Relaxed structures from a DFT study of O on Si's site at the intrinsic stacking fault on (111) in Si (Fd-3m)

They can include metastable forms, forms that only their symmetry keeps from distorting, and reference structures, such as a clean host or a free molecule. Many lattices were held, and may come from another functional. Learned potentials proposed many of the starting structures, and made any amorphous part.

A periodic cell with the fault and a point defect at one site (1 O and 191 Si atoms), relaxed in r2SCAN:
192
Lattice="11.54 -6.6626 0 0 13.3252 0 0 0 25.1684" pbc="T T T"
Si 9.636 3.387 0.003
Si 1.904 10.05 0.003
Si 0 0.288 0.176
Si 9.608 -3.329 2.276
Si 3.613 -0.037 2.349
Si 7.618 -0.026 2.331
Si 1.931 3.333 2.277
Si 5.764 3.311 2.33
Si 9.617 3.255 2.347
Si 0 6.616 2.325
Si 3.922 6.637 2.331
Si 7.926 6.626 2.349
Si 1.923 9.918 2.348
Si 5.775 9.973 2.33
Si 0 2.12 2.8
O 0 12.423 2.953
Si 5.641 -1.129 3.108
Si 9.585 -1.128 3.1
Si 3.817 2.196 3.099
Si 7.67 2.187 3.125
Si 1.955 5.535 3.1
Si 5.899 5.534 3.108
Si 0 8.809 3.122
Si 3.869 8.849 3.125
Si 7.722 8.859 3.099
Si 9.904 5.413 3.208
Si 1.636 12.076 3.208
Si 0 2.1 5.255
Si 9.615 -1.153 5.45
Si 1.924 5.509 5.45
Si 5.753 -1.143 5.462
Si 3.835 2.189 5.454
Si 7.686 2.176 5.476
Si 5.787 5.52 5.462
Si 9.626 5.493 5.529
Si 0 8.843 5.48
Si 3.853 8.839 5.476
Si 7.704 8.851 5.454
Si 1.913 12.156 5.529
Si 0 4.342 6.148
Si 7.688 -2.253 6.237
Si 1.903 1.076 6.218
Si 3.852 4.41 6.237
Si 9.637 7.739 6.218
Si 5.755 1.076 6.251
Si 9.616 1.066 6.253
Si 7.687 4.392 6.266
Si 1.923 7.729 6.254
Si 5.785 7.739 6.251
Si 0 11.048 6.323
Si 3.853 11.055 6.266
Si 0 4.385 8.537
Si 7.69 -2.244 8.596
Si 1.909 1.092 8.583
Si 5.764 1.086 8.605
Si 9.615 1.079 8.607
Si 3.849 4.418 8.596
Si 7.695 4.412 8.617
Si 1.924 7.741 8.607
Si 5.775 7.749 8.605
Si 9.63 7.755 8.583
Si 3.844 11.075 8.618
Si 0 11.065 8.657
Si 9.62 -3.353 9.38
Si 3.835 -0.02 9.385
Si 7.688 -0.025 9.393
Si 1.92 3.309 9.38
Si 5.766 3.308 9.398
Si 9.611 3.296 9.416
Si 0 6.613 9.364
Si 3.851 6.637 9.393
Si 7.704 6.643 9.384
Si 1.928 9.959 9.416
Si 5.773 9.971 9.398
Si 0 13.304 9.399
Si 0 6.644 11.748
Si 9.62 -3.337 11.758
Si 3.84 -0.007 11.762
Si 7.69 -0.009 11.767
Si 1.92 3.326 11.758
Si 5.769 3.323 11.77
Si 9.614 3.317 11.784
Si 3.85 6.654 11.767
Si 7.7 6.656 11.762
Si 1.926 9.979 11.784
Si 5.771 9.986 11.771
Si 0 13.318 11.771
Si 7.695 -2.228 12.559
Si 1.922 1.108 12.56
Si 5.765 1.102 12.56
Si 9.619 1.095 12.561
Si 0 4.435 12.563
Si 3.844 4.434 12.559
Si 7.692 4.437 12.566
Si 1.92 7.757 12.561
Si 5.774 7.765 12.56
Si 9.618 7.771 12.56
Si 0 11.097 12.567
Si 3.847 11.099 12.566
Si 9.619 -5.54 14.934
Si 3.846 -2.211 14.94
Si 7.694 -2.211 14.933
Si 1.922 1.122 14.934
Si 5.767 1.119 14.935
Si 9.618 1.118 14.936
Si 0 4.458 14.94
Si 3.847 4.451 14.933
Si 7.695 4.452 14.94
Si 1.922 7.78 14.936
Si 5.773 7.781 14.935
Si 0 11.113 14.941
Si 5.771 -3.321 15.725
Si 9.617 -3.317 15.724
Si 0 0.012 15.727
Si 3.843 0.013 15.728
Si 7.693 0.011 15.724
Si 1.924 3.345 15.724
Si 5.77 3.342 15.725
Si 9.618 3.341 15.732
Si 0 6.682 15.741
Si 3.848 6.674 15.724
Si 7.698 6.675 15.728
Si 1.923 10.003 15.732
Si 5.769 -3.308 18.081
Si 9.617 -3.302 18.079
Si 0 0.023 18.083
Si 3.839 0.026 18.084
Si 7.69 0.025 18.08
Si 1.924 3.36 18.079
Si 5.771 3.355 18.081
Si 9.616 3.355 18.092
Si 0 6.705 18.102
Si 3.85 6.688 18.08
Si 7.701 6.688 18.084
Si 1.924 10.018 18.092
Si 7.696 -4.413 18.867
Si 1.919 -1.086 18.879
Si 5.764 -1.083 18.862
Si 9.616 -1.079 18.865
Si 0 2.249 18.858
Si 3.845 2.249 18.867
Si 7.691 2.244 18.874
Si 1.925 5.584 18.865
Si 5.777 5.579 18.862
Si 9.622 5.577 18.879
Si 0 8.932 18.91
Si 3.85 8.907 18.874
Si 7.695 -4.399 21.223
Si 1.917 -1.071 21.242
Si 5.757 -1.072 21.216
Si 9.616 -1.066 21.219
Si 0 2.263 21.211
Si 3.845 2.264 21.223
Si 7.688 2.253 21.233
Si 1.924 5.597 21.219
Si 5.783 5.59 21.216
Si 9.623 5.591 21.242
Si 3.853 8.915 21.233
Si 0 8.963 21.286
Si 9.624 -5.508 22.001
Si 3.842 -2.188 22.017
Si 7.684 -2.172 21.991
Si 5.757 1.144 22.018
Si 1.916 1.155 22.001
Si 9.617 1.153 22.019
Si 0 4.483 21.994
Si 3.857 4.491 21.992
Si 7.699 4.475 22.017
Si 1.924 7.816 22.02
Si 5.783 7.806 22.017
Si 0 11.203 22.119
Si 7.665 -2.146 24.339
Si 0 4.484 24.345
Si 3.874 4.517 24.339
Si 9.618 -5.473 24.358
Si 3.834 -2.185 24.374
Si 5.739 1.15 24.378
Si 1.921 1.19 24.359
Si 9.621 1.164 24.373
Si 7.706 4.477 24.374
Si 1.918 7.827 24.374
Si 5.8 7.813 24.378
Si 0 11.298 24.532
Si 5.768 -3.289 25.145
Si 9.578 -3.251 25.103
Si 7.676 0.061 25.148
Si 1.961 3.411 25.103
Si 5.772 3.373 25.145
Si 0 6.696 25.142
Si 3.864 6.724 25.148
Si 3.806 0.033 25.164
Si 7.734 6.696 25.163

A periodic cell with the fault and a point defect at one site (1 O and 191 Si atoms), relaxed in r2SCAN:
192
Lattice="11.54 -6.6626 0 0 13.3252 0 0 0 25.1684" pbc="T T T"
Si 11.537 -6.661 2.306
Si 9.642 -3.351 2.348
Si 5.777 -3.335 2.344
Si 3.815 -0.011 2.348
Si 7.693 0 2.339
Si 1.898 3.311 2.347
Si 5.763 3.328 2.344
Si 9.622 3.363 2.348
Si 0 6.67 2.344
Si 3.847 6.664 2.339
Si 7.724 6.652 2.347
Si 1.917 10.027 2.348
Si 7.704 -4.447 3.121
Si 1.886 -1.088 3.148
Si 5.761 -1.107 3.113
Si 9.618 -1.118 3.113
Si 0 2.18 3.149
Si 3.837 2.216 3.121
Si 7.699 2.227 3.113
Si 1.922 5.544 3.113
Si 5.779 5.556 3.113
Si 9.653 5.573 3.15
Si 0 8.895 3.121
Si 3.84 8.891 3.113
Si 7.696 -4.443 5.479
Si 1.921 -1.109 5.498
Si 5.765 -1.109 5.473
Si 9.617 -1.113 5.473
Si -0.001 2.22 5.498
Si 3.843 2.22 5.479
Si 7.695 2.224 5.473
Si 1.921 5.549 5.473
Si 5.773 5.554 5.473
Si 9.617 5.553 5.498
Si -0.001 8.888 5.479
Si 3.843 8.887 5.473
Si 9.616 -5.552 6.276
Si 3.847 -2.221 6.268
Si 7.691 -2.22 6.258
Si 1.923 1.111 6.276
Si 5.77 1.112 6.257
Si 9.616 1.109 6.257
Si -0.001 4.444 6.268
Si 3.848 4.443 6.257
Si 7.691 4.442 6.269
Si 1.922 7.772 6.258
Si 5.768 7.775 6.258
Si -0.001 11.105 6.276
Si 9.613 -5.551 8.627
Si 3.849 -2.222 8.622
Si 7.692 -2.22 8.615
Si 11.538 -2.216 8.621
Si 1.924 1.112 8.627
Si 5.769 1.111 8.614
Si 9.615 1.111 8.614
Si 3.845 4.443 8.614
Si 7.688 4.44 8.622
Si 11.539 4.44 8.627
Si 1.922 7.773 8.615
Si 5.768 7.774 8.615
Si 5.772 -3.332 9.409
Si 9.615 -3.328 9.41
Si -0.001 0 9.412
Si 3.848 -0.001 9.41
Si 7.692 0.001 9.405
Si 11.539 0.004 9.409
Si 1.922 3.335 9.409
Si 5.766 3.331 9.409
Si 9.613 3.33 9.409
Si 3.846 6.663 9.405
Si 7.69 6.662 9.409
Si 1.925 9.993 9.41
Si 5.771 -3.331 11.78
Si 9.616 -3.328 11.782
Si -0.001 0.001 11.784
Si 3.848 0 11.782
Si 7.692 0.001 11.778
Si 1.923 3.335 11.782
Si 5.767 3.332 11.78
Si 9.614 3.331 11.782
Si -0.001 6.666 11.78
Si 3.846 6.664 11.778
Si 7.69 6.663 11.782
Si 1.924 9.994 11.782
Si 9.614 -5.55 12.573
Si 3.848 -2.221 12.576
Si 7.691 -2.219 12.574
Si 1.924 1.112 12.573
Si 5.77 1.112 12.573
Si 9.615 1.11 12.573
Si -0.001 4.445 12.576
Si 3.846 4.444 12.574
Si 7.69 4.441 12.576
Si 1.923 7.772 12.574
Si 5.768 7.774 12.574
Si -0.001 11.103 12.573
Si 9.614 -5.549 14.945
Si 3.849 -2.221 14.95
Si 7.691 -2.218 14.946
Si 1.926 1.113 14.945
Si 5.772 1.113 14.945
Si 9.616 1.109 14.945
Si 0 4.446 14.949
Si 3.848 4.444 14.946
Si 7.691 4.441 14.949
Si 1.923 7.772 14.945
Si 5.767 7.775 14.946
Si 0 11.102 14.945
Si 5.773 -3.332 15.742
Si 9.614 -3.327 15.733
Si 0 0.001 15.727
Si 3.85 0.002 15.733
Si 7.693 0.001 15.737
Si 1.926 3.335 15.733
Si 5.767 3.331 15.741
Si 9.615 3.329 15.733
Si 0 6.667 15.741
Si 3.847 6.664 15.738
Si 7.689 6.665 15.733
Si 1.925 9.991 15.733
Si 5.777 -3.334 18.1
Si 9.614 -3.324 18.086
Si 0.001 0.001 18.077
Si 3.854 0.001 18.086
Si 7.694 0.001 18.092
Si 1.927 3.338 18.087
Si 5.764 3.329 18.099
Si 9.613 3.326 18.086
Si 0 6.671 18.099
Si 3.847 6.664 18.092
Si 7.687 6.663 18.087
Si 1.928 9.989 18.086
Si 1.929 -1.112 18.849
Si 0 2.227 18.85
Si 9.612 5.55 18.849
Si 7.704 -4.446 18.886
Si 5.775 -1.112 18.882
Si 9.618 -1.104 18.881
Si 3.838 2.217 18.885
Si 7.689 2.22 18.881
Si 1.924 5.558 18.881
Si 5.766 5.55 18.882
Si 0.001 8.895 18.885
Si 3.852 8.882 18.882
Si 7.707 -4.448 21.249
Si 1.929 -1.113 21.196
Si 5.776 -1.115 21.239
Si 9.62 -1.103 21.239
Si 0.001 2.226 21.196
Si 3.836 2.215 21.248
Si 7.687 2.22 21.239
Si 5.766 5.548 21.239
Si 9.613 5.55 21.196
Si 1.922 5.559 21.239
Si 0.001 8.897 21.248
Si 3.855 8.883 21.24
Si 9.648 -5.569 22.002
Si 3.846 -2.219 22.015
Si 7.705 -2.227 22.027
Si 1.896 1.094 22
Si 5.76 1.105 22.027
Si 9.618 1.123 22.027
Si 0.001 4.44 22.014
Si 3.837 4.436 22.027
Si 7.696 4.443 22.014
Si 1.924 7.786 22.027
Si 5.782 7.768 22.027
Si 0.001 11.139 22.001
Si 9.882 -5.704 24.344
Si 1.662 0.959 24.34
Si 0.002 11.406 24.341
Si 7.75 -2.274 24.381
Si 3.859 -2.227 24.371
O 0.007 -0.002 24.404
Si 5.697 1.089 24.381
Si 9.635 1.185 24.381
Si 3.792 4.39 24.381
Si 7.682 4.435 24.37
Si 0.001 4.456 24.37
Si 1.906 7.848 24.38
Si 5.845 7.752 24.381
Si 9.704 -3.439 25.16
Si 5.791 -3.342 25.159
Si 3.711 -0.02 25.159
Si 7.693 0 25.154
Si 1.838 3.223 25.159
Si 5.751 3.321 25.159
Si 9.668 3.46 25.16
Si 7.832 6.642 25.159
Si 0.001 6.686 25.159
Si 3.847 6.664 25.154
Si 1.874 10.123 25.16

A periodic cell with the fault and a point defect at one site (1 O and 191 Si atoms), relaxed in r2SCAN:
192
Lattice="11.54 -6.6626 0 0 13.3252 0 0 0 25.1684" pbc="T T T"
Si 9.607 3.355 -0.001
Si 7.71 6.643 -0.002
O 10.937 6.312 0.239
Si 11.412 6.59 2.053
Si 9.607 -3.335 2.329
Si 3.829 -0.001 2.291
Si 7.677 -0.016 2.325
Si 11.53 -0.002 2.328
Si 1.913 3.318 2.291
Si 5.751 3.321 2.328
Si 9.582 3.307 2.344
Si 7.654 6.646 2.344
Si 3.824 6.658 2.325
Si 1.915 9.989 2.329
Si 5.762 9.987 2.328
Si 11.524 -4.518 2.979
Si 1.849 12.241 2.979
Si 5.744 -1.117 3.103
Si 9.605 -1.114 3.11
Si 3.826 2.21 3.104
Si 7.664 2.198 3.12
Si 11.526 2.218 3.112
Si 1.904 5.534 3.103
Si 5.735 5.539 3.12
Si 9.581 5.533 3.091
Si 3.838 8.876 3.11
Si 7.683 8.874 3.112
Si 11.531 -4.494 5.379
Si 1.872 12.235 5.379
Si 5.753 -1.113 5.457
Si 9.606 -1.12 5.461
Si 3.834 2.215 5.459
Si 7.679 2.209 5.472
Si 11.529 2.216 5.465
Si 1.911 5.541 5.457
Si 5.751 5.547 5.472
Si 9.611 5.55 5.453
Si 3.832 8.881 5.461
Si 7.682 8.879 5.465
Si 11.529 -2.26 6.203
Si 7.678 -2.224 6.247
Si 1.907 1.103 6.228
Si 7.683 4.437 6.239
Si 11.531 4.442 6.235
Si 1.912 7.764 6.247
Si 9.611 7.767 6.235
Si 3.806 11.116 6.203
Si 5.754 1.104 6.253
Si 9.608 1.102 6.25
Si 3.832 4.433 6.254
Si 5.757 7.772 6.25
Si 9.617 -5.552 8.595
Si 7.686 -2.221 8.602
Si 11.535 -2.241 8.574
Si 1.915 1.107 8.591
Si 5.763 1.109 8.607
Si 9.613 1.107 8.604
Si 3.84 4.439 8.607
Si 7.692 4.443 8.598
Si 1.918 7.769 8.602
Si 5.764 7.774 8.604
Si -0.001 11.107 8.595
Si 3.825 11.112 8.574
Si 9.612 -3.333 9.39
Si 3.837 -0.001 9.39
Si 7.689 0 9.395
Si 11.537 -0.015 9.379
Si 1.916 3.326 9.39
Si 5.768 3.332 9.394
Si 9.617 3.332 9.388
Si 3.842 6.662 9.395
Si 7.692 6.665 9.388
Si 11.537 6.663 9.393
Si 1.919 9.994 9.39
Si 5.754 10.001 9.379
Si 5.77 -3.324 11.759
Si 9.623 -3.325 11.767
Si 0.006 0.005 11.768
Si 3.85 0.002 11.768
Si 7.698 0.004 11.77
Si 1.925 3.335 11.767
Si 5.777 3.337 11.769
Si 9.625 3.337 11.764
Si 0.005 6.661 11.759
Si 3.851 6.667 11.77
Si 7.701 6.67 11.764
Si 1.931 9.999 11.767
Si 9.624 -5.545 12.561
Si 3.853 -2.217 12.571
Si 7.697 -2.218 12.56
Si 1.93 1.116 12.565
Si 5.774 1.115 12.562
Si 9.626 1.115 12.559
Si 0.005 4.448 12.571
Si 3.851 4.445 12.562
Si 7.703 4.449 12.561
Si 1.926 7.777 12.56
Si 5.776 7.781 12.559
Si 0.008 11.109 12.561
Si 9.634 -5.54 14.936
Si 7.709 -2.214 14.938
Si 1.939 1.12 14.941
Si 5.783 1.119 14.938
Si 9.633 1.121 14.936
Si 3.86 4.45 14.937
Si 7.713 4.454 14.936
Si 1.937 7.785 14.938
Si 5.786 7.783 14.936
Si 0.018 11.115 14.937
Si 3.868 -2.215 14.95
Si 0.015 4.459 14.95
Si 5.797 -3.327 15.746
Si 9.633 -3.321 15.735
Si 0.016 0.011 15.728
Si 3.863 0.008 15.736
Si 7.71 0.01 15.726
Si 1.938 3.342 15.735
Si 5.79 3.344 15.722
Si 9.637 3.342 15.729
Si 0.016 6.685 15.746
Si 3.862 6.673 15.726
Si 7.712 6.677 15.729
Si 1.94 10.004 15.735
Si 5.812 -3.331 18.112
Si 9.645 -3.318 18.093
Si 0.023 0.014 18.084
Si 3.868 0.012 18.094
Si 7.715 0.012 18.083
Si 1.944 3.345 18.093
Si 5.797 3.347 18.075
Si 9.642 3.346 18.087
Si 0.021 6.7 18.111
Si 3.867 6.677 18.083
Si 7.719 6.678 18.087
Si 1.948 10.013 18.093
Si 7.746 -4.443 18.918
Si 1.941 -1.095 18.883
Si 5.796 -1.102 18.876
Si 9.64 -1.093 18.874
Si 0.022 2.229 18.883
Si 3.877 2.239 18.865
Si 7.718 2.235 18.865
Si 1.943 5.571 18.875
Si 5.794 5.568 18.865
Si 9.64 5.567 18.869
Si 0.025 8.93 18.918
Si 3.873 8.896 18.874
Si 1.945 -1.069 21.243
Si 5.797 -1.106 21.232
Si 9.648 -1.092 21.23
Si 0.047 2.219 21.243
Si 3.886 2.244 21.218
Si 7.721 2.234 21.221
Si 1.941 5.574 21.232
Si 5.795 5.57 21.221
Si 9.636 5.563 21.226
Si 3.878 8.901 21.23
Si 7.775 -4.455 21.299
Si 0.029 8.961 21.299
Si 3.863 -2.204 22.014
Si 7.73 -2.215 22.019
Si 1.981 1.144 22.034
Si 5.802 1.121 22.005
Si 9.648 1.136 22.015
Si 0.023 4.448 22.014
Si 3.872 4.465 22.005
Si 7.711 4.452 22.013
Si 1.947 7.802 22.019
Si 5.808 7.788 22.015
Si 9.722 -5.595 22.12
Si 0.015 11.217 22.121
Si 7.757 -2.273 24.368
Si 3.858 -2.188 24.368
Si 1.902 1.098 24.363
Si 5.802 1.099 24.356
Si 9.65 1.129 24.365
Si 0.034 4.435 24.368
Si 7.679 4.434 24.37
Si 3.853 4.475 24.356
Si 5.803 7.793 24.365
Si 1.91 7.854 24.368
Si 11.444 4.687 24.519
Si 9.783 7.567 24.519
Si 5.785 -3.317 25.144
Si 3.847 0.041 25.111
Si 7.738 -0.021 25.143
Si 1.959 3.311 25.111
Si 5.762 3.327 25.142
Si 0.02 6.668 25.144
Si 3.852 6.712 25.143
Si 9.703 -3.437 25.158
Si 1.875 10.121 25.158

A periodic cell with the fault and a point defect at one site (1 O and 191 Si atoms), relaxed in r2SCAN:
192
Lattice="11.54 -6.6626 0 0 13.3252 0 0 0 25.1684" pbc="T T T"
Si 9.583 3.313 0.02
Si 1.956 9.977 0.02
O 11.538 5.809 0.587
Si 0 13.028 2.181
Si 9.634 -3.377 2.296
Si 7.682 -0.052 2.329
Si 3.82 -0.023 2.313
Si 1.906 3.285 2.297
Si 5.768 3.297 2.331
Si 0 6.64 2.331
Si 3.858 6.612 2.329
Si 7.72 6.64 2.312
Si 5.772 9.96 2.33
Si 9.579 3.264 2.368
Si 1.961 9.927 2.368
Si 0 2.04 2.929
Si 9.624 -1.157 3.099
Si 5.749 -1.143 3.101
Si 3.834 2.195 3.103
Si 7.668 2.156 3.135
Si 1.917 5.505 3.099
Si 5.791 5.52 3.1
Si 9.592 5.481 3.139
Si 3.873 8.819 3.136
Si 0 8.853 3.127
Si 7.707 8.857 3.103
Si 1.948 12.144 3.139
Si 0 2.126 5.345
Si 5.76 -1.138 5.461
Si 9.619 -1.147 5.454
Si 3.842 2.195 5.46
Si 7.684 2.179 5.484
Si 1.921 5.515 5.454
Si 5.78 5.525 5.461
Si 9.616 5.517 5.487
Si 3.856 8.842 5.484
Si 0 8.853 5.478
Si 7.698 8.858 5.46
Si 1.924 12.18 5.487
Si 7.691 -2.245 6.243
Si 1.917 1.082 6.237
Si 0 4.363 6.187
Si 3.85 4.417 6.243
Si 9.623 7.745 6.237
Si 5.757 1.079 6.259
Si 9.618 1.073 6.253
Si 7.691 4.405 6.259
Si 1.923 7.735 6.253
Si 5.783 7.742 6.259
Si 0 11.073 6.266
Si 3.849 11.067 6.26
Si 7.692 -2.237 8.602
Si 1.917 1.096 8.597
Si 5.763 1.091 8.612
Si 9.616 1.087 8.607
Si 0 4.4 8.563
Si 3.847 4.426 8.602
Si 7.693 4.42 8.612
Si 1.923 7.75 8.606
Si 5.776 7.754 8.612
Si 9.622 7.758 8.597
Si 0 11.086 8.617
Si 3.846 11.083 8.612
Si 9.618 -3.347 9.389
Si 3.839 -0.017 9.395
Si 7.69 -0.016 9.397
Si 1.922 3.316 9.389
Si 5.767 3.315 9.399
Si 9.617 3.31 9.4
Si 0 6.627 9.376
Si 3.849 6.647 9.397
Si 7.701 6.645 9.395
Si 1.923 9.973 9.4
Si 5.772 9.977 9.399
Si 0 13.311 9.397
Si 5.769 -3.332 11.772
Si 9.619 -3.329 11.766
Si 0 0 11.771
Si 3.842 -0.001 11.77
Si 7.691 0.002 11.77
Si 1.921 3.334 11.766
Si 5.77 3.331 11.772
Si 9.617 3.328 11.773
Si 0 6.656 11.757
Si 3.849 6.664 11.77
Si 7.698 6.661 11.77
Si 1.923 9.991 11.773
Si 9.618 -5.549 12.563
Si 7.693 -2.218 12.559
Si 1.921 1.114 12.563
Si 5.765 1.111 12.565
Si 9.619 1.108 12.563
Si 0 4.447 12.568
Si 3.847 4.444 12.56
Si 7.696 4.442 12.567
Si 1.92 7.771 12.563
Si 5.774 7.773 12.565
Si 0 11.104 12.565
Si 3.844 11.104 12.567
Si 9.618 -5.534 14.937
Si 3.842 -2.205 14.943
Si 7.69 -2.201 14.931
Si 1.921 1.129 14.936
Si 5.765 1.126 14.94
Si 9.618 1.129 14.939
Si 0 4.472 14.945
Si 3.85 4.461 14.931
Si 7.698 4.458 14.943
Si 1.922 7.791 14.94
Si 5.774 7.788 14.94
Si 0 11.119 14.94
Si 5.769 -3.312 15.726
Si 9.614 -3.307 15.717
Si 0 0.017 15.727
Si 3.84 0.017 15.734
Si 7.692 0.02 15.726
Si 9.621 3.348 15.739
Si 1.926 3.356 15.717
Si 5.772 3.35 15.726
Si 3.848 6.683 15.726
Si 7.7 6.68 15.734
Si 1.92 10.011 15.739
Si 0 6.697 15.751
Si 5.768 -3.301 18.081
Si 9.613 -3.291 18.066
Si 0 0.028 18.082
Si 3.835 0.028 18.092
Si 7.69 0.032 18.082
Si 1.927 3.372 18.066
Si 5.771 3.362 18.081
Si 9.62 3.363 18.1
Si 0 6.724 18.118
Si 3.85 6.695 18.082
Si 7.704 6.69 18.093
Si 1.919 10.026 18.1
Si 0 2.264 18.826
Si 7.697 -4.407 18.86
Si 1.912 -1.082 18.893
Si 5.765 -1.079 18.866
Si 9.616 -1.072 18.865
Si 3.843 2.256 18.86
Si 7.691 2.252 18.874
Si 1.924 5.591 18.865
Si 5.774 5.583 18.867
Si 9.628 5.581 18.893
Si 3.849 8.915 18.874
Si 0 8.952 18.945
Si 7.695 -4.388 21.215
Si 5.758 -1.071 21.222
Si 9.619 -1.059 21.218
Si 0 2.28 21.164
Si 3.845 2.275 21.215
Si 7.688 2.258 21.233
Si 1.921 5.604 21.218
Si 5.781 5.592 21.222
Si 3.852 8.921 21.232
Si 1.907 -1.063 21.258
Si 9.633 5.6 21.258
Si 0 9.006 21.338
Si 9.636 -5.489 21.979
Si 3.838 -2.183 22.017
Si 7.691 -2.171 21.999
Si 5.753 1.149 22.011
Si 1.904 1.174 21.979
Si 9.616 1.159 22.02
Si 0 4.486 21.993
Si 3.849 4.492 21.999
Si 7.702 4.479 22.017
Si 1.924 7.823 22.02
Si 5.787 7.811 22.01
Si 0 11.253 22.225
Si 9.836 -5.46 24.3
Si 7.684 -2.199 24.347
Si 1.704 1.202 24.3
Si 0.001 4.508 24.349
Si 3.856 4.465 24.348
Si 3.832 -2.191 24.371
Si 5.682 1.13 24.364
Si 9.589 1.119 24.368
Si 7.708 4.471 24.371
Si 1.953 7.783 24.368
Si 5.858 7.793 24.363
Si 0 11.169 24.681
Si 5.772 -3.311 25.145
Si 9.633 -3.287 25.117
Si 3.674 0.042 25.125
Si 7.639 0.012 25.146
Si 1.908 3.375 25.118
Si 5.768 3.352 25.145
Si 0 6.703 25.147
Si 3.901 6.677 25.146
Si 7.866 6.704 25.124
